Relaxed point defects in TaMoN (P4/nmm)

Each is one defect in a periodic cell, named by the atoms that it adds and removes. Nearby atoms may have rearranged, and its site needn't be the most stable one. Unless it was free, the lattice is the bulk crystal's, which may come from another functional.

One Mo vacancy (Mo19N20Ta20), relaxed in r2SCAN:
59
Lattice="-9.2317 -3.0772 0 -3.0772 9.2317 0 6.1545 -3.0772 -7.8131" pbc="T T T"
N -3.847 -0.769 -6.853
N -0.768 -0.77 -6.852
N 2.309 -0.768 -6.852
N -0.77 2.307 -6.852
N 2.307 2.309 -6.852
N -0.769 5.385 -6.853
N -0.77 -3.852 -6.84
N -3.841 -3.847 -6.84
N -3.852 2.309 -6.84
N 2.309 5.39 -6.84
Ta -2.302 -2.302 -6.506
Ta 0.763 -2.318 -6.512
Ta 3.841 -2.302 -6.506
Ta -5.391 0.764 -6.506
Ta -2.318 0.776 -6.512
Ta 0.769 0.769 -6.535
Ta 3.857 0.763 -6.512
Ta -5.385 3.847 -6.505
Ta -2.302 3.841 -6.506
Ta 0.776 3.857 -6.512
Mo -6.928 -0.776 -4.661
Mo -3.847 -0.769 -4.665
Mo -0.765 -0.762 -4.661
Mo 2.301 -0.765 -4.661
Mo -0.762 2.303 -4.661
Mo -0.769 5.385 -4.665
Mo -3.829 -3.87 -4.626
Mo -6.901 2.325 -4.626
Mo -3.864 2.331 -4.626
Mo -3.87 5.368 -4.626
Mo -5.384 -2.304 -3.158
Mo -2.307 -2.324 -3.16
Mo -5.386 0.785 -3.16
Mo -2.309 0.765 -3.158
Mo 0.769 0.769 -3.152
Mo -8.447 3.847 -3.16
Mo -2.324 3.846 -3.16
Mo 0.765 3.848 -3.158
Mo -2.304 6.923 -3.158
Ta -6.921 -0.765 -1.3
Ta -3.847 -0.769 -1.304
Ta -0.772 -0.774 -1.3
Ta -10.001 2.308 -1.304
Ta -6.889 2.343 -1.343
Ta -3.881 2.342 -1.343
Ta -0.774 2.31 -1.3
Ta -9.997 5.383 -1.3
Ta -6.889 5.351 -1.343
Ta -3.881 5.35 -1.343
N -8.462 -2.308 -0.964
N -5.376 -2.315 -0.96
N -8.455 0.778 -0.96
N -5.386 0.764 -0.969
N -2.317 0.776 -0.96
N -8.467 3.847 -0.969
N -2.303 3.846 -0.969
N -5.384 6.929 -0.969
N -2.315 6.915 -0.96
N -5.385 3.847 -0.95

One Ta vacancy (Mo20N20Ta19), relaxed in r2SCAN:
59
Lattice="-9.2317 -3.0772 0 -3.0772 9.2317 0 6.1545 -3.0772 -7.8131" pbc="T T T"
N -3.847 -0.769 -6.855
N -0.747 -0.804 -6.862
N 2.343 -0.747 -6.862
N -0.804 2.286 -6.862
N 2.286 2.343 -6.862
N -0.769 5.385 -6.855
N -3.91 -3.767 -6.834
N -0.69 -3.783 -6.834
N -3.783 2.228 -6.834
N 2.228 5.322 -6.834
Ta -2.297 -2.395 -6.508
Ta 0.809 -2.288 -6.508
Ta 3.934 -2.297 -6.508
Ta -2.288 0.73 -6.508
Ta 0.769 0.769 -6.519
Ta 3.826 0.809 -6.508
Ta -5.396 0.857 -6.508
Ta -2.395 3.836 -6.508
Ta 0.73 3.826 -6.508
Mo -3.836 -3.845 -4.661
Mo -6.92 -0.757 -4.666
Mo -3.847 -0.769 -4.664
Mo -0.773 -0.781 -4.666
Mo 2.32 -0.773 -4.666
Mo -6.925 2.319 -4.661
Mo -3.857 2.306 -4.661
Mo -0.781 2.312 -4.666
Mo -3.845 5.374 -4.661
Mo -0.769 5.385 -4.664
Mo -5.378 -2.315 -3.163
Mo -2.305 -2.299 -3.163
Mo -5.388 0.76 -3.163
Mo -2.315 0.777 -3.163
Mo 0.769 0.769 -3.198
Mo -8.472 3.849 -3.163
Mo -5.385 3.847 -3.154
Mo -2.299 3.844 -3.163
Mo 0.777 3.854 -3.163
Mo -2.315 6.916 -3.163
Ta -3.847 -0.769 -1.3
Ta -10.001 2.308 -1.3
Ta -6.912 2.292 -1.302
Ta -3.831 2.32 -1.302
Ta -6.94 5.374 -1.302
Ta -3.858 5.401 -1.302
Ta -6.949 -0.802 -1.246
Ta -0.744 -0.736 -1.246
Ta -0.736 2.283 -1.246
Ta -10.034 5.41 -1.246
N -8.462 -2.308 -1.044
N -5.381 -2.312 -0.965
N -8.458 0.773 -0.965
N -5.37 0.773 -0.97
N -2.312 0.773 -0.965
N -8.458 3.831 -0.97
N -5.385 3.847 -0.956
N -2.312 3.862 -0.97
N -5.401 6.92 -0.97
N -2.312 6.92 -0.965

One N vacancy (Mo20N19Ta20), relaxed in r2SCAN:
59
Lattice="-9.2317 -3.0772 0 -3.0772 9.2317 0 6.1545 -3.0772 -7.8131" pbc="T T T"
N -3.846 -3.851 -6.845
N -0.774 -3.848 -6.845
N -3.847 -0.769 -6.846
N -0.774 -0.773 -6.847
N 2.312 -0.774 -6.847
N -3.848 2.312 -6.845
N -0.773 2.313 -6.847
N 2.313 2.312 -6.847
N -0.769 5.385 -6.846
N 2.312 5.386 -6.845
Ta 0.769 0.769 -6.665
Ta -2.311 -2.307 -6.52
Ta 0.768 -2.31 -6.507
Ta 3.846 -2.311 -6.52
Ta -5.382 0.769 -6.52
Ta -2.31 0.771 -6.507
Ta 3.849 0.768 -6.507
Ta -5.385 3.847 -6.511
Ta -2.307 3.85 -6.52
Ta 0.771 3.849 -6.507
Mo -3.851 -3.845 -4.655
Mo -6.925 -0.775 -4.668
Mo -3.847 -0.769 -4.655
Mo -0.768 -0.764 -4.668
Mo 2.302 -0.768 -4.668
Mo -6.925 2.303 -4.655
Mo -3.842 2.307 -4.655
Mo -0.764 2.307 -4.668
Mo -3.845 5.39 -4.655
Mo -0.769 5.385 -4.655
Mo -5.393 -2.305 -3.153
Mo -2.31 -2.306 -3.153
Mo -5.383 0.768 -3.153
Mo -2.3 0.767 -3.153
Mo 0.769 0.769 -3.152
Mo -8.464 3.844 -3.153
Mo -5.385 3.847 -3.173
Mo -2.306 3.849 -3.153
Mo 0.767 3.839 -3.153
Mo -2.305 6.932 -3.153
Ta -3.847 -0.769 -1.298
Ta -0.769 -0.792 -1.303
Ta -6.924 -0.747 -1.303
Ta -10.001 2.308 -1.298
Ta -6.912 2.324 -1.269
Ta -3.862 2.32 -1.269
Ta -0.792 2.307 -1.303
Ta -9.978 5.386 -1.303
Ta -6.908 5.373 -1.269
Ta -3.858 5.369 -1.269
N -8.462 -2.308 -0.969
N -5.393 -2.299 -0.958
N -8.472 0.762 -0.958
N -5.383 0.763 -0.958
N -2.3 0.76 -0.958
N -8.469 3.845 -0.958
N -2.302 3.848 -0.958
N -5.387 6.93 -0.958
N -2.299 6.931 -0.958
